Relaxed surfaces of Ni2Al6Pd6Au3Cu (Amm2)

Miller indices refer to the conventional cell with roughly a = 4.1 Å, b = 4.1 Å, c = 29.8 Å. A slab's termination, or an adsorbate's site, needn't be the most stable one. Unless it was free, the lattice is the bulk crystal's, which may come from another functional.

A (001) slab (6 Al, 3 Au, 1 Cu, 2 Ni and 6 Pd atoms), relaxed in r2SCAN with the first 10 atoms held:
18
Lattice="4.1482 0 0 0 4.1424 0 0 0 27.2404" pbc="T T F"
Au 0 0 5.96
Au 2.074 2.071 5.96
Pd 2.074 0 7.935
Pd 0 2.071 7.935
Al 0 0 9.418
Al 2.074 2.071 9.417
Ni 2.074 0 10.822
Ni 0 2.071 10.815
Al 0 0 12.199
Al 2.074 2.071 12.198
Pd 2.074 0 13.845
Pd 0 2.071 13.845
Al 0 0 15.47
Al 2.074 2.071 15.477
Pd 2.074 0 16.961
Pd 0 2.071 16.961
Cu 2.074 2.071 18.634
Au 0 0 18.854

A (001) slab with H added as an adsorbate (24 Al, 12 Au, 4 Cu, 1 H, 8 Ni and 24 Pd atoms), relaxed in r2SCAN with the first 40 atoms held:
73
Lattice="-8.2965 0 0 -4.1482 -8.2848 0 0 0 27.2404" pbc="T T F"
Au -10.371 -6.214 5.96
Au -6.222 -6.214 5.96
Au -8.296 -4.142 5.96
Au -4.148 -4.142 5.96
Au -6.222 -2.071 5.96
Au -2.074 -2.071 5.96
Au -4.148 0 5.96
Au 0 0 5.96
Pd -8.296 -6.214 7.935
Pd -4.148 -6.214 7.935
Pd -6.222 -4.142 7.935
Pd -2.074 -4.142 7.935
Pd -8.296 -2.071 7.935
Pd -4.148 -2.071 7.935
Pd -6.222 0 7.935
Pd -2.074 0 7.935
Al -10.371 -6.214 9.417
Al -6.222 -6.214 9.417
Al -8.296 -4.142 9.418
Al -4.148 -4.142 9.418
Al -6.222 -2.071 9.417
Al -2.074 -2.071 9.417
Al -4.148 0 9.418
Al 0 0 9.418
Ni -8.296 -6.214 10.815
Ni -4.148 -6.214 10.815
Ni -6.222 -4.142 10.822
Ni -2.074 -4.142 10.822
Ni -8.296 -2.071 10.815
Ni -4.148 -2.071 10.815
Ni -6.222 0 10.822
Ni -2.074 0 10.822
Al -10.371 -6.214 12.198
Al -6.222 -6.214 12.198
Al -8.296 -4.142 12.199
Al -4.148 -4.142 12.199
Al -6.222 -2.071 12.198
Al -2.074 -2.071 12.198
Al -4.148 0 12.199
Al 0 0 12.199
Pd -2.075 -4.139 13.848
Pd -8.297 -2.072 13.805
Pd -2.074 0 13.804
Pd -8.298 -6.214 13.869
Pd -4.146 -6.214 13.858
Pd -6.222 -4.138 13.867
Pd -4.144 -2.073 13.85
Pd -6.224 -0.001 13.858
Al -10.386 -6.21 15.488
Al -6.216 -6.224 15.478
Al -8.305 -4.13 15.473
Al -4.131 -4.137 15.482
Al -6.224 -2.065 15.481
Al -2.055 -2.06 15.486
Al -4.144 -0.009 15.468
Al -0.021 -0.016 15.485
Pd -8.31 -6.22 16.94
Pd -6.209 -4.136 16.943
Pd -6.247 -8.27 16.989
Pd -4.154 -6.235 16.984
Pd -2.068 -4.121 17
Pd -8.28 -2.094 16.996
Pd -4.114 -2.058 16.982
Pd -6.256 -0.012 16.969
Cu -10.402 -6.252 18.647
Cu -6.261 -6.171 18.645
Cu -6.164 -2.102 18.645
Cu -2.036 -2.035 18.752
Au -8.362 -8.244 18.869
Au -8.244 -4.21 18.868
Au -4.155 -4.133 18.864
Au -0.014 -0.003 18.922
H -1.067 -1.081 19.77

A (001) slab with H added as an adsorbate (24 Al, 12 Au, 4 Cu, 1 H, 8 Ni and 24 Pd atoms), relaxed in r2SCAN with the first 32 atoms held:
73
Lattice="-8.2965 0 0 -4.1482 -8.2848 0 0 0 27.2404" pbc="T T F"
Au -8.296 -4.142 5.894
Au -4.148 -4.142 5.894
Au -4.148 0 5.894
Au 0 0 5.894
Cu -10.371 -6.214 6.114
Cu -6.222 -6.214 6.114
Cu -6.222 -2.071 6.114
Cu -2.074 -2.071 6.114
Pd -8.296 -6.214 7.787
Pd -4.148 -6.214 7.787
Pd -6.222 -4.142 7.787
Pd -2.074 -4.142 7.787
Pd -8.296 -2.071 7.787
Pd -4.148 -2.071 7.787
Pd -6.222 0 7.787
Pd -2.074 0 7.787
Al -10.371 -6.214 9.272
Al -6.222 -6.214 9.272
Al -8.296 -4.142 9.279
Al -4.148 -4.142 9.279
Al -6.222 -2.071 9.272
Al -2.074 -2.071 9.272
Al -4.148 0 9.279
Al 0 0 9.279
Pd -8.296 -6.214 10.912
Pd -4.148 -6.214 10.912
Pd -6.222 -4.142 10.906
Pd -2.074 -4.142 10.906
Pd -8.296 -2.071 10.912
Pd -4.148 -2.071 10.912
Pd -6.222 0 10.906
Pd -2.074 0 10.906
Al -10.367 -6.211 12.551
Al -6.225 -6.213 12.55
Al -8.295 -4.142 12.554
Al -4.148 -4.138 12.553
Al -6.222 -2.076 12.551
Al -2.076 -2.073 12.552
Al -4.146 -0.001 12.552
Al -0.004 -0.002 12.553
Ni -6.223 -8.283 13.943
Ni -8.296 -6.217 13.942
Ni -4.147 -6.214 13.919
Ni -2.075 -4.145 13.944
Ni -8.296 -2.069 13.941
Ni -6.224 -0.001 13.921
Ni -6.219 -4.146 13.952
Ni -4.153 -2.067 13.95
Al -12.436 -8.276 15.344
Al -8.305 -8.281 15.339
Al -10.381 -6.224 15.344
Al -6.215 -6.219 15.34
Al -4.145 -4.151 15.341
Al -8.301 -4.144 15.336
Al -6.227 -2.064 15.342
Al -2.07 -2.069 15.336
Pd -6.21 -8.281 16.826
Pd -8.309 -6.218 16.824
Pd -10.371 -4.156 16.823
Pd -6.225 -4.149 16.815
Pd -8.297 -2.059 16.824
Pd -4.147 -2.066 16.813
Pd -4.155 -6.21 16.852
Pd -6.216 -0.004 16.853
Au -6.247 -6.2 18.802
Au -8.307 -4.143 18.791
Au -4.156 -4.116 18.799
Au -6.217 -2.098 18.801
Au -2.066 -2.074 18.793
Au -4.124 -0.016 18.799
Au -10.321 -6.155 18.888
Au -0.052 -0.061 18.89
H -11.409 -7.252 19.718

A (001) slab with H added as an adsorbate (24 Al, 12 Au, 4 Cu, 1 H, 8 Ni and 24 Pd atoms), relaxed in r2SCAN with the first 40 atoms held:
73
Lattice="-8.2965 0 0 -4.1482 -8.2848 0 0 0 27.2404" pbc="T T F"
Au -10.371 -6.214 5.96
Au -6.222 -6.214 5.96
Au -8.296 -4.142 5.96
Au -4.148 -4.142 5.96
Au -6.222 -2.071 5.96
Au -2.074 -2.071 5.96
Au -4.148 0 5.96
Au 0 0 5.96
Pd -8.296 -6.214 7.935
Pd -4.148 -6.214 7.935
Pd -6.222 -4.142 7.935
Pd -2.074 -4.142 7.935
Pd -8.296 -2.071 7.935
Pd -4.148 -2.071 7.935
Pd -6.222 0 7.935
Pd -2.074 0 7.935
Al -10.371 -6.214 9.417
Al -6.222 -6.214 9.417
Al -8.296 -4.142 9.418
Al -4.148 -4.142 9.418
Al -6.222 -2.071 9.417
Al -2.074 -2.071 9.417
Al -4.148 0 9.418
Al 0 0 9.418
Ni -8.296 -6.214 10.815
Ni -4.148 -6.214 10.815
Ni -6.222 -4.142 10.822
Ni -2.074 -4.142 10.822
Ni -8.296 -2.071 10.815
Ni -4.148 -2.071 10.815
Ni -6.222 0 10.822
Ni -2.074 0 10.822
Al -10.371 -6.214 12.198
Al -6.222 -6.214 12.198
Al -8.296 -4.142 12.199
Al -4.148 -4.142 12.199
Al -6.222 -2.071 12.198
Al -2.074 -2.071 12.198
Al -4.148 0 12.199
Al 0 0 12.199
Pd -4.148 -6.216 13.829
Pd -8.296 -2.069 13.829
Pd -6.231 0 13.822
Pd -2.065 0 13.822
Pd -8.296 -6.216 13.861
Pd -6.222 -4.142 13.873
Pd -2.074 -4.142 13.873
Pd -4.148 -2.069 13.861
Al -10.384 -6.228 15.487
Al -6.209 -6.228 15.487
Al -8.296 -4.144 15.474
Al -4.148 -4.141 15.474
Al -6.236 -2.057 15.487
Al -2.061 -2.057 15.487
Al -4.148 0 15.454
Al 0 0 15.503
Pd -8.296 -6.239 16.949
Pd -4.148 -2.046 16.949
Pd -4.148 -6.219 16.994
Pd -6.222 -4.142 16.955
Pd -2.074 -4.142 16.955
Pd -8.296 -2.066 16.994
Pd -6.236 0 16.99
Pd -2.061 0 16.99
Cu -10.353 -6.197 18.652
Cu -6.24 -6.197 18.652
Cu -6.205 -2.088 18.652
Cu -2.091 -2.088 18.652
Au -8.296 -4.167 18.848
Au -4.148 -4.118 18.848
Au -4.148 0 18.864
Au 0 0 18.995
H 0 0 20.589

A (001) slab with O added as an adsorbate (24 Al, 12 Au, 4 Cu, 8 Ni, 1 O and 24 Pd atoms), relaxed in r2SCAN with the first 40 atoms held:
73
Lattice="-8.2965 0 0 -4.1482 -8.2848 0 0 0 27.2404" pbc="T T F"
Au -10.371 -6.214 5.96
Au -6.222 -6.214 5.96
Au -8.296 -4.142 5.96
Au -4.148 -4.142 5.96
Au -6.222 -2.071 5.96
Au -2.074 -2.071 5.96
Au -4.148 0 5.96
Au 0 0 5.96
Pd -8.296 -6.214 7.935
Pd -4.148 -6.214 7.935
Pd -6.222 -4.142 7.935
Pd -2.074 -4.142 7.935
Pd -8.296 -2.071 7.935
Pd -4.148 -2.071 7.935
Pd -6.222 0 7.935
Pd -2.074 0 7.935
Al -10.371 -6.214 9.417
Al -6.222 -6.214 9.417
Al -8.296 -4.142 9.418
Al -4.148 -4.142 9.418
Al -6.222 -2.071 9.417
Al -2.074 -2.071 9.417
Al -4.148 0 9.418
Al 0 0 9.418
Ni -8.296 -6.214 10.815
Ni -4.148 -6.214 10.815
Ni -6.222 -4.142 10.822
Ni -2.074 -4.142 10.822
Ni -8.296 -2.071 10.815
Ni -4.148 -2.071 10.815
Ni -6.222 0 10.822
Ni -2.074 0 10.822
Al -10.371 -6.214 12.198
Al -6.222 -6.214 12.198
Al -8.296 -4.142 12.199
Al -4.148 -4.142 12.199
Al -6.222 -2.071 12.198
Al -2.074 -2.071 12.198
Al -4.148 0 12.199
Al 0 0 12.199
Pd -10.38 -8.279 13.841
Pd -6.212 -8.279 13.841
Pd -8.296 -6.214 13.838
Pd -4.148 -6.214 13.807
Pd -6.212 -4.148 13.842
Pd -2.084 -4.148 13.842
Pd -8.296 -2.064 13.865
Pd -4.148 -2.078 13.865
Al -8.296 -4.135 15.445
Al -4.148 -0.008 15.446
Al -4.148 -8.229 15.503
Al -10.423 -6.213 15.489
Al -6.17 -6.213 15.489
Al -4.148 -4.198 15.501
Al -6.222 -2.07 15.469
Al -2.074 -2.07 15.469
Pd -8.296 -6.213 16.833
Pd -8.296 -2.06 16.903
Pd -4.148 -2.083 16.904
Pd -10.361 -8.263 16.962
Pd -6.232 -8.263 16.962
Pd -10.361 -4.162 16.96
Pd -6.232 -4.162 16.96
Pd -4.148 -6.215 17.176
Cu -6.22 -2.072 18.638
Cu -2.076 -2.072 18.638
Cu -10.135 -6.204 18.715
Cu -6.458 -6.204 18.715
Au -4.148 -4.017 18.869
Au -8.296 -3.892 18.899
Au -4.148 -0.249 18.901
Au -8.296 -0.133 18.87
O -8.296 -6.232 19.382
